Relaxed structures: P63/mmc InSe(0001) on R-3 CrCl3(0001)

7 cells of InSe(0001) on 3 of CrCl3(0001), with [41-50] along [10-10]; the film is strained by −3.2% and −3.2% in the plane and +2.0% along its normal. The learned potential PET-MAD placed the film on the substrate, for up to three pairs of terminations. DFT then relaxed up to 6 Å on each side of the interface, with the rest of the substrate held and the rest of the film rigid, and the same atoms of each slab alone.

The interface (72 Cl, 24 Cr, 42 In and 42 Se atoms), relaxed in r2SCAN+rVV10:
180
Lattice="8.9273 5.1542 0 -8.9273 5.1542 0 0 0 60.48" pbc="T T F"
Cl -1.045 1.619 7.242
Cl -3.855 3.439 7.242
Cl 2.096 3.439 7.242
Cl -7.002 5.25 7.242
Cl -1.051 5.25 7.242
Cl 4.901 5.25 7.242
Cl -4.021 6.773 7.242
Cl 1.93 6.773 7.242
Cl -0.88 8.593 7.242
Cr 0 0 8.576
Cr -2.976 1.718 8.571
Cr 2.976 1.718 8.571
Cr -2.976 5.154 8.576
Cr 2.976 5.154 8.576
Cr 0 6.872 8.571
Cl 1.051 1.622 9.905
Cl -2.096 3.433 9.905
Cl 3.855 3.433 9.905
Cl -4.906 5.253 9.905
Cl 1.045 5.253 9.905
Cl 6.997 5.253 9.905
Cl -1.925 6.776 9.905
Cl 4.026 6.777 9.905
Cl 0.88 8.587 9.905
Cl -0.88 1.721 12.976
Cl -4.026 3.532 12.976
Cl 1.925 3.532 12.976
Cl -6.997 5.055 12.976
Cl -1.045 5.055 12.976
Cl 4.906 5.055 12.976
Cl -3.855 6.875 12.976
Cl 2.096 6.875 12.976
Cl -1.051 8.686 12.976
Cr 0 0 14.305
Cr -5.952 3.436 14.31
Cr 0 3.436 14.31
Cr 5.951 3.436 14.31
Cr -2.976 5.154 14.305
Cr 2.976 5.154 14.305
Cl 0.88 1.715 15.639
Cl -1.93 3.535 15.639
Cl 4.021 3.535 15.639
Cl -4.901 5.059 15.639
Cl 1.051 5.059 15.639
Cl 7.002 5.058 15.639
Cl -2.096 6.869 15.639
Cl 3.855 6.869 15.639
Cl 1.045 8.689 15.639
Cl -1.051 1.814 18.711
Cl -4.021 3.337 18.711
Cl 1.93 3.337 18.711
Cl -6.831 5.157 18.711
Cl -0.88 5.157 18.711
Cl 5.072 5.157 18.711
Cl -4.026 6.968 18.711
Cl 1.925 6.968 18.711
Cl -1.045 8.492 18.711
Cr -2.976 1.718 20.045
Cr 2.976 1.718 20.045
Cr -5.952 3.436 20.04
Cr 0 3.436 20.04
Cr 5.952 3.436 20.04
Cr 0 6.872 20.045
Cl 1.045 1.817 21.374
Cl -1.925 3.34 21.374
Cl 4.026 3.34 21.374
Cl -5.072 5.151 21.374
Cl 0.88 5.151 21.374
Cl 6.831 5.151 21.374
Cl -1.93 6.971 21.374
Cl 4.021 6.971 21.374
Cl 1.051 8.495 21.374
Cl -1.047 1.616 24.44
Cl -3.855 3.442 24.442
Cl 2.101 3.438 24.447
Cl -7.003 5.248 24.445
Cl -1.051 5.256 24.445
Cl 4.898 5.251 24.446
Cl -4.022 6.774 24.449
Cl 1.93 6.773 24.449
Cl -0.878 8.592 24.448
Cr -2.976 1.721 25.77
Cr -2.975 5.156 25.778
Cr 2.977 5.154 25.784
Cr 8.925 5.153 25.777
Cr -5.952 6.87 25.777
Cr 0.001 6.872 25.781
Cl 1.046 1.611 27.104
Cl -2.093 3.441 27.095
Cl 3.848 3.43 27.121
Cl -4.904 5.254 27.114
Cl 1.056 5.252 27.114
Cl 6.995 5.265 27.109
Cl -1.92 6.771 27.12
Cl 4.03 6.779 27.112
Cl 0.87 8.587 27.12
Se -6.253 3.707 30.521
Se 3.945 5.178 30.53
Se 0.115 5.918 30.538
Se -3.705 6.654 30.519
Se -1.147 9.595 30.535
Se 1.397 2.243 30.55
Se -2.432 2.963 30.556
In -0.726 1.492 31.879
In 5.647 3.705 31.863
In 1.821 4.452 31.876
In -2.011 5.184 31.871
In -5.824 5.914 31.865
In 4.362 7.384 31.873
In 0.553 8.126 31.87
In 5.646 3.706 34.647
In -5.831 5.915 34.648
In 0.546 8.124 34.649
In -0.73 1.496 34.654
In 1.821 4.444 34.652
In -2.007 5.18 34.65
In 4.369 7.388 34.651
Se 1.395 2.234 35.987
Se -2.43 2.97 35.987
Se -6.256 3.706 35.987
Se 3.946 5.179 35.987
Se 0.12 5.915 35.987
Se -3.706 6.652 35.987
Se -1.155 9.597 35.987
Se -0.71 1.517 39.156
Se 5.667 3.726 39.156
Se 1.841 4.462 39.156
Se -1.985 5.198 39.156
Se -5.811 5.935 39.156
Se 4.391 7.407 39.156
Se 0.565 8.144 39.156
In 1.416 2.252 40.495
In -2.41 2.988 40.495
In -6.236 3.725 40.495
In 3.966 5.197 40.495
In 0.14 5.934 40.495
In -3.686 6.67 40.495
In -1.135 9.615 40.495
In 1.409 2.237 43.278
In -2.417 2.973 43.278
In -6.242 3.709 43.278
In 3.96 5.182 43.278
In 0.134 5.918 43.278
In -3.692 6.655 43.278
In -1.141 9.6 43.278
Se -0.715 1.5 44.615
Se 5.661 3.709 44.615
Se 1.835 4.445 44.615
Se -1.991 5.181 44.615
Se -5.817 5.918 44.615
Se 4.386 7.39 44.615
Se 0.56 8.127 44.615
Se 1.39 2.253 47.783
Se -2.436 2.99 47.783
Se -6.262 3.726 47.783
Se 3.94 5.198 47.783
Se 0.114 5.935 47.783
Se -3.712 6.671 47.783
Se -1.161 9.616 47.783
In -0.736 1.516 49.121
In 5.641 3.725 49.121
In 1.815 4.461 49.121
In -2.011 5.197 49.121
In -5.837 5.934 49.121
In 4.365 7.406 49.121
In 0.54 8.143 49.121
In -0.726 1.525 51.901
In 5.65 3.733 51.901
In 1.824 4.47 51.901
In -2.001 5.206 51.901
In -5.827 5.942 51.901
In 4.375 7.415 51.901
In 0.549 8.151 51.901
Se 1.4 2.261 53.237
Se -2.426 2.998 53.237
Se -6.252 3.734 53.237
Se 3.951 5.207 53.237
Se 0.125 5.943 53.237
Se -3.701 6.679 53.237
Se -1.15 9.624 53.237

The strained slab of P63/mmc InSe(0001) alone (42 In and 42 Se atoms), relaxed in r2SCAN+rVV10:
84
Lattice="8.9273 5.1542 0 -8.9273 5.1542 0 0 0 35.84" pbc="T T F"
Se 1.395 2.235 6.568
Se -2.43 2.969 6.568
Se -6.256 3.706 6.568
Se 3.946 5.18 6.569
Se 0.119 5.916 6.568
Se -3.706 6.652 6.568
Se -1.157 9.597 6.568
In -0.73 1.498 7.906
In 5.646 3.706 7.906
In 1.82 4.444 7.906
In -2.006 5.179 7.906
In -5.832 5.916 7.906
In 4.371 7.388 7.905
In 0.544 8.125 7.906
In -0.731 1.498 10.686
In 5.646 3.706 10.686
In 1.82 4.443 10.686
In -2.006 5.178 10.686
In -5.832 5.915 10.686
In 4.371 7.388 10.686
In 0.544 8.124 10.686
Se 1.394 2.234 12.022
Se -2.432 2.97 12.022
Se -6.257 3.706 12.022
Se 3.945 5.179 12.022
Se 0.119 5.915 12.022
Se -3.707 6.652 12.022
Se -1.156 9.597 12.022
Se -0.711 1.517 15.19
Se 5.666 3.726 15.19
Se 1.84 4.462 15.19
Se -1.986 5.199 15.19
Se -5.812 5.935 15.19
Se 4.39 7.407 15.19
Se 0.564 8.144 15.19
In 1.415 2.252 16.53
In -2.411 2.989 16.53
In -6.237 3.725 16.53
In 3.965 5.197 16.53
In 0.139 5.934 16.53
In -3.687 6.67 16.53
In -1.136 9.615 16.53
In 1.408 2.237 19.312
In -2.418 2.973 19.312
In -6.244 3.709 19.312
In 3.959 5.182 19.312
In 0.133 5.918 19.312
In -3.693 6.655 19.312
In -1.142 9.6 19.312
Se -0.716 1.5 20.65
Se 5.66 3.709 20.65
Se 1.834 4.445 20.65
Se -1.992 5.181 20.65
Se -5.818 5.918 20.65
Se 4.385 7.39 20.65
Se 0.559 8.127 20.65
Se 1.389 2.253 23.818
Se -2.437 2.99 23.818
Se -6.263 3.726 23.818
Se 3.939 5.199 23.818
Se 0.113 5.935 23.818
Se -3.713 6.671 23.818
Se -1.162 9.616 23.818
In -0.737 1.516 25.155
In 5.64 3.725 25.155
In 1.814 4.461 25.155
In -2.012 5.197 25.155
In -5.838 5.934 25.155
In 4.364 7.406 25.155
In 0.539 8.143 25.155
In -0.727 1.525 27.936
In 5.649 3.734 27.936
In 1.823 4.47 27.936
In -2.002 5.206 27.936
In -5.829 5.943 27.936
In 4.374 7.415 27.936
In 0.548 8.152 27.936
Se 1.399 2.261 29.272
Se -2.427 2.998 29.272
Se -6.253 3.734 29.272
Se 3.95 5.207 29.272
Se 0.124 5.943 29.272
Se -3.702 6.679 29.272
Se -1.151 9.624 29.272
